Relaxed structures from a DFT study of interstitial Ti at the Lomer edge dislocation in Si (Fd-3m)

They can include metastable forms and reference structures, such as a clean host or a free molecule. Learned potentials proposed many of the starting structures, and made any amorphous part.

The defect in the dipole's cell (Si560Ti, charge +1, net moment 3 μB), relaxed in r2SCAN:
561
Lattice="19.118 -19.3038 -1.9265 19.1181 19.3038 1.9234 0 0 15.3992" pbc="T T T"
Si 19.208 -17.246 0
Si 21.224 -15.863 -0.002
Si 17.406 -15.831 0.001
Si 15.892 -11.682 -0.002
Si 19.629 -11.737 -0.002
Si 23.468 -11.731 -0.002
Si 12.125 -11.559 -0.001
Si 25.448 -10.367 -0.003
Si 10.194 -10.294 -0.001
Si 14.048 -10.295 -0.002
Si 17.781 -10.32 -0.002
Si 21.551 -10.343 -0.002
Si 8.274 -6.475 -0.001
Si 12.113 -6.474 -0.001
Si 15.82 -6.312 -0.001
Si 19.521 -6.196 -0.002
Si 23.382 -6.171 -0.003
Si 27.333 -6.036 -0.003
Si 31.29 -6.035 -0.002
Si 10.193 -5.239 -0.001
Si 6.493 -5.024 -0.001
Si 13.894 -5.024 -0.001
Si 17.57 -4.816 -0.002
Si 21.383 -4.806 -0.002
Si 25.271 -4.745 -0.003
Si 33.352 -4.745 -0.002
Si 29.31 -4.6 -0.003
Ti 29.329 -1.58 -0.002
Si 9.003 -1.245 -0.001
Si 11.384 -1.246 -0.001
Si 5.418 -0.766 0
Si 14.968 -0.765 -0.002
Si 1.555 -0.709 0
Si 18.833 -0.709 -0.002
Si 22.693 -0.67 -0.002
Si 35.933 -0.669 -0.003
Si 26.602 -0.535 -0.003
Si 32.027 -0.529 -0.002
Si 18.859 -18.59 1.924
Si 17.587 -14.479 1.927
Si 21.399 -14.493 1.923
Si 19.537 -13.102 1.924
Si 23.398 -13.133 1.923
Si 15.825 -12.997 1.921
Si 10.194 -9.014 1.924
Si 14.047 -9.012 1.923
Si 17.779 -8.985 1.923
Si 21.546 -8.954 1.923
Si 25.444 -8.933 1.923
Si 29.312 -8.924 1.922
Si 8.263 -7.749 1.924
Si 12.124 -7.748 1.924
Si 15.89 -7.624 1.924
Si 19.622 -7.562 1.923
Si 23.464 -7.568 1.924
Si 27.373 -7.484 1.922
Si 10.193 -3.994 1.924
Si 6.586 -3.724 1.925
Si 13.801 -3.724 1.924
Si 17.379 -3.461 1.923
Si 21.197 -3.438 1.923
Si 25.127 -3.344 1.912
Si 33.494 -3.344 1.912
Si 8.506 -2.478 1.924
Si 11.881 -2.478 1.924
Si 4.992 -2.098 1.925
Si 15.394 -2.097 1.923
Si 19.184 -2.051 1.923
Si 23.031 -2.017 1.924
Si 35.591 -2.017 1.923
Si 27.004 -1.885 1.932
Si 31.618 -1.883 1.928
Si 7.942 1.897 1.924
Si 12.445 1.896 1.924
Si 3.945 2.023 1.925
Si 16.443 2.023 1.924
Si 20.298 2.057 1.925
Si 24.086 2.112 1.934
Si 34.541 2.114 1.933
Si 27.628 2.464 1.932
Si 30.998 2.465 1.934
Si 10.193 3.113 1.924
Si 6.048 3.346 1.924
Si 14.339 3.345 1.924
Si 18.282 3.441 1.924
Si 22.101 3.471 1.926
Si 25.703 3.714 1.918
Si 32.923 3.715 1.918
Si 29.313 3.984 1.917
Si 8.257 7.486 1.924
Si 12.131 7.486 1.924
Si 16.037 7.572 1.924
Si 19.878 7.566 1.924
Si 23.614 7.621 1.922
Si 27.381 7.744 1.923
Si 10.194 8.929 1.924
Si 14.058 8.936 1.924
Si 17.955 8.959 1.924
Si 21.725 8.983 1.923
Si 25.457 9.007 1.923
Si 23.685 12.991 1.923
Si 16.124 13.133 1.924
Si 19.984 13.107 1.924
Si 18.122 14.498 1.924
Si 21.934 14.487 1.923
Si 29.305 -3.164 1.977
Si 19.206 -17.247 3.849
Si 21.222 -15.864 3.848
Si 17.399 -15.837 3.849
Si 15.891 -11.683 3.847
Si 19.629 -11.737 3.849
Si 23.469 -11.73 3.848
Si 12.125 -11.561 3.847
Si 25.448 -10.366 3.848
Si 10.194 -10.295 3.848
Si 14.047 -10.297 3.848
Si 17.78 -10.321 3.848
Si 21.551 -10.343 3.848
Si 8.274 -6.475 3.849
Si 12.113 -6.474 3.849
Si 15.821 -6.312 3.849
Si 19.522 -6.196 3.848
Si 23.388 -6.163 3.846
Si 27.334 -6.038 3.847
Si 31.291 -6.039 3.847
Si 10.193 -5.239 3.849
Si 6.493 -5.025 3.849
Si 13.895 -5.024 3.849
Si 17.571 -4.816 3.848
Si 21.385 -4.806 3.849
Si 25.278 -4.731 3.847
Si 33.346 -4.732 3.846
Si 9.003 -1.245 3.849
Si 11.384 -1.245 3.849
Si 5.416 -0.765 3.85
Si 14.97 -0.765 3.848
Si 18.838 -0.709 3.849
Si 35.916 -0.665 3.849
Si 7.549 0.546 3.849
Si 12.837 0.546 3.849
Si 3.611 0.67 3.85
Si 16.776 0.67 3.849
Si 20.646 0.713 3.849
Si 10.194 4.575 3.849
Si 6.172 4.743 3.849
Si 14.216 4.743 3.849
Si 18.107 4.81 3.849
Si 25.611 5.017 3.845
Si 33.014 5.018 3.845
Si 29.312 5.231 3.845
Si 8.233 6.039 3.849
Si 12.154 6.038 3.849
Si 16.106 6.17 3.849
Si 19.97 6.2 3.85
Si 23.681 6.306 3.845
Si 27.392 6.467 3.846
Si 31.232 6.468 3.845
Si 17.959 10.348 3.849
Si 21.727 10.318 3.848
Si 25.459 10.291 3.848
Si 14.062 10.371 3.849
Si 19.883 11.741 3.849
Si 23.616 11.679 3.848
Si 12.133 11.819 3.849
Si 22.126 15.842 3.849
Si 18.307 15.866 3.849
Si 20.32 17.252 3.848
Si 29.313 -4.598 3.897
Si 1.549 -0.709 3.85
Si 22.708 -0.665 3.85
Si 26.644 -0.529 3.855
Si 31.98 -0.529 3.853
Si 24.51 0.773 3.854
Si 34.114 0.774 3.852
Si 28.122 1.238 3.856
Si 30.502 1.238 3.857
Si 21.921 4.823 3.851
Si 16.042 11.735 3.85
Si 18.858 -18.591 5.773
Si 17.585 -14.481 5.773
Si 21.398 -14.494 5.773
Si 19.536 -13.104 5.773
Si 23.398 -13.133 5.772
Si 15.827 -12.994 5.773
Si 10.194 -9.016 5.774
Si 14.046 -9.013 5.773
Si 17.778 -8.987 5.773
Si 21.549 -8.952 5.772
Si 25.445 -8.931 5.772
Si 29.312 -8.922 5.771
Si 8.263 -7.75 5.774
Si 12.124 -7.749 5.774
Si 15.889 -7.625 5.773
Si 19.622 -7.563 5.773
Si 23.466 -7.565 5.772
Si 27.373 -7.481 5.776
Si 10.193 -3.993 5.774
Si 6.585 -3.724 5.774
Si 13.802 -3.723 5.774
Si 17.382 -3.46 5.773
Si 21.206 -3.436 5.773
Si 25.152 -3.338 5.773
Si 33.473 -3.338 5.774
Si 29.313 -3.086 5.783
Si 8.505 -2.478 5.774
Si 11.881 -2.478 5.774
Si 4.99 -2.099 5.775
Si 15.396 -2.098 5.773
Si 19.189 -2.052 5.773
Si 23.045 -2.018 5.774
Si 35.579 -2.018 5.773
Si 27.044 -1.89 5.773
Si 31.581 -1.89 5.772
Si 7.941 1.897 5.774
Si 12.446 1.896 5.774
Si 3.943 2.023 5.775
Si 16.444 2.023 5.774
Si 20.3 2.057 5.774
Si 24.093 2.106 5.777
Si 34.532 2.106 5.775
Si 27.621 2.478 5.776
Si 31.004 2.478 5.777
Si 10.193 3.113 5.774
Si 6.047 3.345 5.774
Si 14.339 3.345 5.774
Si 18.284 3.44 5.774
Si 22.107 3.466 5.775
Si 25.698 3.72 5.773
Si 32.927 3.721 5.772
Si 29.312 3.99 5.773
Si 8.257 7.487 5.774
Si 12.131 7.487 5.774
Si 16.037 7.572 5.774
Si 19.877 7.566 5.774
Si 23.615 7.62 5.771
Si 27.382 7.742 5.771
Si 10.194 8.93 5.774
Si 14.057 8.937 5.775
Si 17.955 8.959 5.775
Si 21.726 8.982 5.772
Si 25.458 9.006 5.772
Si 23.685 12.991 5.773
Si 16.118 13.14 5.773
Si 19.983 13.107 5.774
Si 18.121 14.498 5.774
Si 21.934 14.486 5.774
Si 19.206 -17.247 7.697
Si 21.222 -15.864 7.697
Si 17.399 -15.837 7.696
Si 15.891 -11.683 7.7
Si 19.63 -11.735 7.697
Si 23.469 -11.73 7.697
Si 12.125 -11.561 7.7
Si 25.448 -10.366 7.697
Si 10.194 -10.295 7.699
Si 14.048 -10.297 7.699
Si 17.78 -10.321 7.699
Si 21.552 -10.341 7.697
Si 8.274 -6.475 7.699
Si 12.113 -6.474 7.698
Si 15.821 -6.312 7.698
Si 19.524 -6.195 7.697
Si 23.39 -6.164 7.697
Si 27.346 -6.027 7.697
Si 31.279 -6.028 7.697
Si 10.193 -5.239 7.699
Si 6.492 -5.025 7.699
Si 13.895 -5.024 7.698
Si 17.572 -4.816 7.697
Si 21.387 -4.806 7.697
Si 25.281 -4.737 7.697
Si 33.343 -4.738 7.697
Si 29.313 -4.567 7.697
Si 9.003 -1.245 7.698
Si 11.384 -1.245 7.699
Si 5.415 -0.766 7.699
Si 14.971 -0.765 7.698
Si 1.547 -0.709 7.699
Si 18.84 -0.709 7.698
Si 22.712 -0.665 7.698
Si 35.913 -0.664 7.696
Si 26.654 -0.537 7.697
Si 31.972 -0.537 7.697
Si 7.548 0.546 7.699
Si 12.838 0.546 7.698
Si 3.61 0.669 7.699
Si 16.777 0.67 7.698
Si 20.648 0.713 7.698
Si 24.518 0.769 7.698
Si 34.107 0.77 7.696
Si 28.122 1.242 7.697
Si 30.504 1.242 7.697
Si 10.194 4.575 7.699
Si 6.172 4.744 7.699
Si 14.216 4.743 7.699
Si 18.108 4.81 7.698
Si 21.921 4.822 7.698
Si 25.607 5.023 7.697
Si 33.018 5.023 7.697
Si 29.312 5.237 7.697
Si 8.233 6.039 7.699
Si 12.154 6.039 7.699
Si 16.107 6.17 7.699
Si 19.97 6.2 7.699
Si 23.679 6.309 7.698
Si 27.391 6.47 7.697
Si 31.233 6.47 7.697
Si 21.728 10.317 7.698
Si 25.459 10.289 7.698
Si 14.061 10.373 7.699
Si 17.957 10.35 7.698
Si 16.04 11.738 7.698
Si 19.884 11.74 7.699
Si 23.616 11.678 7.698
Si 12.133 11.822 7.703
Si 22.123 15.842 7.698
Si 18.3 15.868 7.699
Si 20.316 17.251 7.698
Si 18.86 -18.59 9.622
Si 17.587 -14.479 9.619
Si 21.399 -14.493 9.622
Si 19.537 -13.102 9.621
Si 23.399 -13.133 9.622
Si 15.825 -12.997 9.625
Si 10.194 -9.014 9.624
Si 14.047 -9.012 9.623
Si 17.779 -8.985 9.623
Si 21.549 -8.952 9.622
Si 25.445 -8.931 9.622
Si 29.312 -8.922 9.623
Si 8.263 -7.749 9.624
Si 12.124 -7.748 9.623
Si 15.89 -7.624 9.623
Si 19.623 -7.562 9.622
Si 23.466 -7.565 9.622
Si 27.373 -7.481 9.618
Si 10.193 -3.993 9.623
Si 6.585 -3.724 9.624
Si 13.802 -3.723 9.623
Si 17.382 -3.46 9.622
Si 21.206 -3.436 9.622
Si 25.152 -3.338 9.62
Si 33.473 -3.338 9.621
Si 29.313 -3.086 9.611
Si 8.505 -2.478 9.623
Si 11.881 -2.478 9.624
Si 4.99 -2.099 9.624
Si 15.396 -2.098 9.623
Si 19.189 -2.052 9.622
Si 23.045 -2.018 9.621
Si 35.579 -2.018 9.62
Si 27.044 -1.89 9.621
Si 31.581 -1.89 9.622
Si 7.941 1.897 9.623
Si 12.446 1.896 9.623
Si 3.943 2.023 9.624
Si 16.444 2.023 9.623
Si 20.3 2.057 9.622
Si 24.093 2.106 9.619
Si 34.531 2.106 9.618
Si 27.621 2.478 9.617
Si 31.004 2.478 9.618
Si 10.193 3.113 9.623
Si 6.048 3.345 9.623
Si 14.339 3.345 9.623
Si 18.284 3.439 9.623
Si 22.107 3.466 9.621
Si 25.698 3.72 9.622
Si 32.927 3.721 9.621
Si 29.312 3.99 9.622
Si 8.257 7.488 9.623
Si 12.13 7.487 9.623
Si 16.037 7.573 9.623
Si 19.877 7.567 9.623
Si 23.615 7.62 9.624
Si 27.382 7.742 9.624
Si 10.194 8.931 9.623
Si 14.057 8.937 9.623
Si 17.953 8.961 9.623
Si 21.726 8.982 9.624
Si 25.458 9.006 9.623
Si 23.684 12.991 9.622
Si 16.116 13.139 9.624
Si 19.981 13.107 9.623
Si 18.119 14.498 9.623
Si 21.933 14.486 9.623
Si 19.209 -17.246 11.546
Si 21.224 -15.863 11.547
Si 17.407 -15.83 11.544
Si 15.892 -11.682 11.548
Si 19.629 -11.737 11.547
Si 23.469 -11.731 11.546
Si 12.125 -11.559 11.548
Si 25.448 -10.367 11.546
Si 10.194 -10.294 11.549
Si 14.048 -10.295 11.548
Si 17.781 -10.321 11.548
Si 21.551 -10.344 11.546
Si 8.274 -6.474 11.549
Si 12.113 -6.474 11.548
Si 15.821 -6.312 11.548
Si 19.523 -6.196 11.547
Si 23.388 -6.163 11.548
Si 27.334 -6.038 11.547
Si 31.291 -6.038 11.547
Si 10.193 -5.239 11.548
Si 6.492 -5.024 11.549
Si 13.895 -5.024 11.548
Si 17.571 -4.816 11.547
Si 21.385 -4.806 11.546
Si 25.278 -4.732 11.547
Si 33.346 -4.732 11.548
Si 29.313 -4.597 11.497
Si 9.003 -1.245 11.548
Si 11.384 -1.245 11.548
Si 5.416 -0.766 11.549
Si 14.97 -0.765 11.547
Si 1.549 -0.709 11.548
Si 18.839 -0.709 11.547
Si 22.708 -0.665 11.545
Si 35.916 -0.665 11.544
Si 26.644 -0.529 11.539
Si 31.98 -0.529 11.541
Si 7.549 0.546 11.548
Si 12.837 0.546 11.548
Si 3.611 0.67 11.549
Si 16.776 0.67 11.547
Si 20.646 0.713 11.547
Si 24.51 0.774 11.541
Si 34.115 0.774 11.541
Si 28.122 1.238 11.537
Si 30.502 1.238 11.538
Si 10.194 4.575 11.548
Si 6.172 4.744 11.548
Si 14.215 4.743 11.548
Si 18.107 4.81 11.547
Si 21.921 4.823 11.545
Si 25.611 5.017 11.55
Si 33.014 5.018 11.549
Si 29.313 5.231 11.549
Si 8.233 6.039 11.548
Si 12.154 6.039 11.548
Si 16.106 6.17 11.548
Si 19.97 6.201 11.547
Si 23.681 6.306 11.55
Si 27.392 6.467 11.549
Si 31.232 6.467 11.548
Si 21.727 10.318 11.548
Si 25.458 10.291 11.547
Si 14.061 10.372 11.548
Si 17.957 10.35 11.549
Si 16.04 11.738 11.549
Si 19.883 11.741 11.548
Si 23.615 11.679 11.547
Si 12.133 11.822 11.545
Si 22.123 15.842 11.548
Si 18.3 15.868 11.548
Si 20.316 17.251 11.547
Si 29.306 -3.164 13.417
Si 18.869 -18.588 13.473
Si 17.586 -14.48 13.472
Si 21.399 -14.494 13.472
Si 19.537 -13.103 13.472
Si 23.398 -13.133 13.472
Si 15.826 -12.995 13.473
Si 10.194 -9.014 13.473
Si 14.047 -9.012 13.473
Si 17.779 -8.985 13.473
Si 21.547 -8.954 13.471
Si 25.444 -8.933 13.471
Si 29.312 -8.924 13.472
Si 8.263 -7.749 13.474
Si 12.124 -7.748 13.473
Si 15.89 -7.624 13.473
Si 19.622 -7.562 13.472
Si 23.464 -7.568 13.47
Si 27.373 -7.484 13.472
Si 10.193 -3.993 13.473
Si 6.586 -3.724 13.473
Si 13.801 -3.724 13.473
Si 17.379 -3.461 13.472
Si 21.198 -3.438 13.471
Si 25.128 -3.344 13.482
Si 33.495 -3.344 13.483
Si 8.506 -2.478 13.473
Si 11.881 -2.478 13.473
Si 4.992 -2.098 13.474
Si 15.394 -2.097 13.472
Si 19.185 -2.051 13.472
Si 23.032 -2.017 13.471
Si 35.591 -2.016 13.47
Si 27.004 -1.885 13.462
Si 31.619 -1.882 13.466
Si 7.942 1.897 13.473
Si 12.445 1.896 13.473
Si 3.945 2.023 13.473
Si 16.443 2.023 13.472
Si 20.298 2.057 13.471
Si 24.086 2.112 13.461
Si 34.541 2.114 13.459
Si 27.628 2.465 13.461
Si 30.998 2.465 13.461
Si 10.193 3.113 13.473
Si 6.048 3.346 13.473
Si 14.338 3.345 13.473
Si 18.282 3.441 13.472
Si 22.101 3.471 13.47
Si 25.703 3.714 13.476
Si 32.923 3.715 13.476
Si 29.313 3.984 13.477
Si 8.257 7.487 13.473
Si 12.131 7.486 13.473
Si 16.037 7.572 13.473
Si 19.878 7.566 13.472
Si 23.614 7.621 13.472
Si 27.381 7.744 13.472
Si 10.194 8.93 13.473
Si 14.057 8.937 13.473
Si 17.955 8.959 13.473
Si 21.725 8.983 13.472
Si 25.457 9.007 13.472
Si 23.684 12.992 13.472
Si 16.118 13.14 13.475
Si 19.982 13.107 13.473
Si 18.121 14.498 13.472
Si 21.933 14.487 13.473
Si 7.55 0.546 15.398
Si 12.836 0.547 15.398
Si 3.614 0.67 15.399
Si 16.773 0.671 15.398
Si 20.637 0.716 15.397
Si 24.469 0.795 15.398
Si 34.16 0.799 15.396
Si 28.106 1.226 15.396
Si 30.521 1.229 15.397
Si 10.194 4.575 15.398
Si 6.172 4.743 15.398
Si 14.216 4.742 15.398
Si 18.107 4.81 15.398
Si 21.921 4.823 15.398
Si 25.609 5.02 15.397
Si 33.015 5.021 15.396
Si 29.313 5.235 15.397
Si 8.233 6.039 15.398
Si 12.154 6.038 15.398
Si 16.107 6.17 15.398
Si 19.97 6.2 15.398
Si 23.68 6.308 15.397
Si 27.391 6.47 15.397
Si 31.233 6.47 15.396
Si 17.959 10.348 15.398
Si 21.727 10.318 15.397
Si 25.458 10.291 15.397
Si 14.062 10.371 15.398
Si 16.042 11.735 15.397
Si 19.883 11.741 15.398
Si 23.616 11.679 15.397
Si 12.133 11.82 15.399
Si 22.126 15.842 15.398
Si 18.307 15.866 15.398
Si 20.32 17.253 15.397
